Relaxed surfaces of HfPtSi (Pnma)

Miller indices refer to the conventional cell with roughly a = 6.5 Å, b = 3.9 Å, c = 7.5 Å. A slab's termination, or an adsorbate's site, needn't be the most stable one. Unless it was free, the lattice is the bulk crystal's, which may come from another functional.

A (210) slab (16 Hf, 16 Pt and 16 Si atoms), relaxed in r2SCAN:
48
Lattice="7.5244 0 0 0 10.1751 0 0 0 23.8885" pbc="T T F"
Si 6.589 2.494 7.461
Si 4.697 7.582 7.461
Hf 5.162 4.941 7.804
Hf 6.125 10.028 7.804
Pt 4.282 2.056 8.203
Pt 7.004 7.144 8.203
Pt 0.423 4.344 8.386
Pt 3.339 9.432 8.386
Si 2.792 3.943 8.514
Si 0.97 9.03 8.514
Hf 1.372 1.544 8.667
Hf 2.39 6.631 8.667
Si 4.656 0.41 10.056
Si 6.631 5.497 10.056
Hf 6.166 2.774 10.232
Hf 5.121 7.861 10.232
Pt 4.237 4.925 10.51
Pt 7.049 10.013 10.51
Pt 3.247 2.243 10.889
Pt 0.515 7.331 10.889
Hf 1.382 4.431 11.151
Hf 2.38 9.519 11.151
Si 0.894 1.718 11.346
Si 2.868 6.806 11.346
Si 4.656 3.369 12.542
Si 6.63 8.457 12.542
Hf 5.144 0.656 12.738
Hf 6.142 5.744 12.738
Pt 7.009 2.844 12.999
Pt 4.278 7.932 12.999
Pt 0.475 0.162 13.378
Pt 3.287 5.25 13.378
Hf 2.404 2.314 13.656
Hf 1.359 7.401 13.656
Si 0.894 4.678 13.832
Si 2.868 9.766 13.832
Hf 5.135 3.544 15.221
Hf 6.152 8.631 15.221
Si 6.554 1.145 15.374
Si 4.732 6.232 15.374
Pt 4.185 0.743 15.503
Pt 7.101 5.831 15.503
Pt 0.52 3.032 15.686
Pt 3.242 8.119 15.686
Hf 1.4 0.147 16.085
Hf 2.362 5.235 16.085
Si 2.827 2.593 16.427
Si 0.935 7.681 16.427

A (210) slab with H added as an adsorbate (1 H, 16 Hf, 16 Pt and 16 Si atoms), relaxed in r2SCAN with the first 24 atoms held:
49
Lattice="7.5244 0 0 0 10.1751 0 0 0 23.8885" pbc="T T F"
Si 6.589 2.494 6.211
Si 4.697 7.582 6.211
Hf 5.162 4.941 6.554
Hf 6.125 10.028 6.554
Pt 4.282 2.056 6.953
Pt 7.004 7.144 6.953
Pt 0.423 4.344 7.136
Pt 3.339 9.432 7.136
Si 2.792 3.943 7.264
Si 0.97 9.03 7.264
Hf 1.372 1.544 7.417
Hf 2.39 6.631 7.417
Si 4.656 0.41 8.806
Si 6.631 5.497 8.806
Hf 6.166 2.774 8.982
Hf 5.121 7.861 8.982
Pt 4.237 4.925 9.26
Pt 7.049 10.013 9.26
Pt 3.247 2.243 9.639
Pt 0.515 7.331 9.639
Hf 1.382 4.431 9.901
Hf 2.38 9.519 9.901
Si 0.894 1.718 10.096
Si 2.868 6.806 10.096
Si 4.659 3.361 11.296
Si 6.627 8.45 11.287
Hf 5.14 0.653 11.478
Hf 6.151 5.74 11.482
Pt 7.019 2.858 11.779
Pt 4.281 7.923 11.759
Pt 0.474 0.155 12.092
Pt 3.284 5.24 12.116
Hf 2.396 2.313 12.414
Hf 1.345 7.388 12.418
Si 0.898 4.687 12.596
Si 2.863 9.763 12.575
Hf 5.111 3.566 13.982
Hf 6.168 8.639 13.957
Si 6.564 1.156 14.055
Si 4.734 6.264 14.077
Pt 4.187 0.771 14.239
Pt 7.113 5.852 14.331
Pt 3.239 8.144 14.439
Pt 0.515 3.038 14.515
Hf 1.401 0.165 14.828
Hf 2.387 5.263 14.833
Si 2.834 2.615 15.18
H 6.823 4.231 15.218
Si 0.946 7.722 15.198

A (210) slab with H added as an adsorbate (1 H, 16 Hf, 16 Pt and 16 Si atoms), relaxed in r2SCAN with the first 24 atoms held:
49
Lattice="7.5244 0 0 0 10.1751 0 0 0 23.8885" pbc="T T F"
Si 6.589 2.494 6.211
Si 4.697 7.582 6.211
Hf 5.162 4.941 6.554
Hf 6.125 10.028 6.554
Pt 4.282 2.056 6.953
Pt 7.004 7.144 6.953
Pt 0.423 4.344 7.136
Pt 3.339 9.432 7.136
Si 2.792 3.943 7.264
Si 0.97 9.03 7.264
Hf 1.372 1.544 7.417
Hf 2.39 6.631 7.417
Si 4.656 0.41 8.806
Si 6.631 5.497 8.806
Hf 6.166 2.774 8.982
Hf 5.121 7.861 8.982
Pt 4.237 4.925 9.26
Pt 7.049 10.013 9.26
Pt 3.247 2.243 9.639
Pt 0.515 7.331 9.639
Hf 1.382 4.431 9.901
Hf 2.38 9.519 9.901
Si 0.894 1.718 10.096
Si 2.868 6.806 10.096
Si 4.659 3.37 11.294
Si 6.631 8.459 11.293
Hf 5.149 0.663 11.485
Hf 6.148 5.737 11.493
Pt 7.015 2.861 11.736
Pt 4.276 7.925 11.741
Pt 0.483 0.166 12.118
Pt 3.275 5.242 12.107
Hf 2.401 2.322 12.396
Hf 1.36 7.4 12.419
Si 0.911 4.685 12.623
Si 2.874 9.764 12.571
Hf 5.134 3.553 13.975
Hf 6.143 8.637 13.969
Si 6.558 1.157 14.105
Si 4.695 6.235 14.065
Pt 4.195 0.73 14.233
Pt 7.088 5.84 14.264
Pt 0.539 3.038 14.432
Pt 3.219 8.131 14.427
Hf 1.392 0.154 14.829
Si 2.839 2.55 15.145
Hf 2.353 5.254 15.062
Si 0.901 7.706 15.165
H 2.734 5.205 16.862
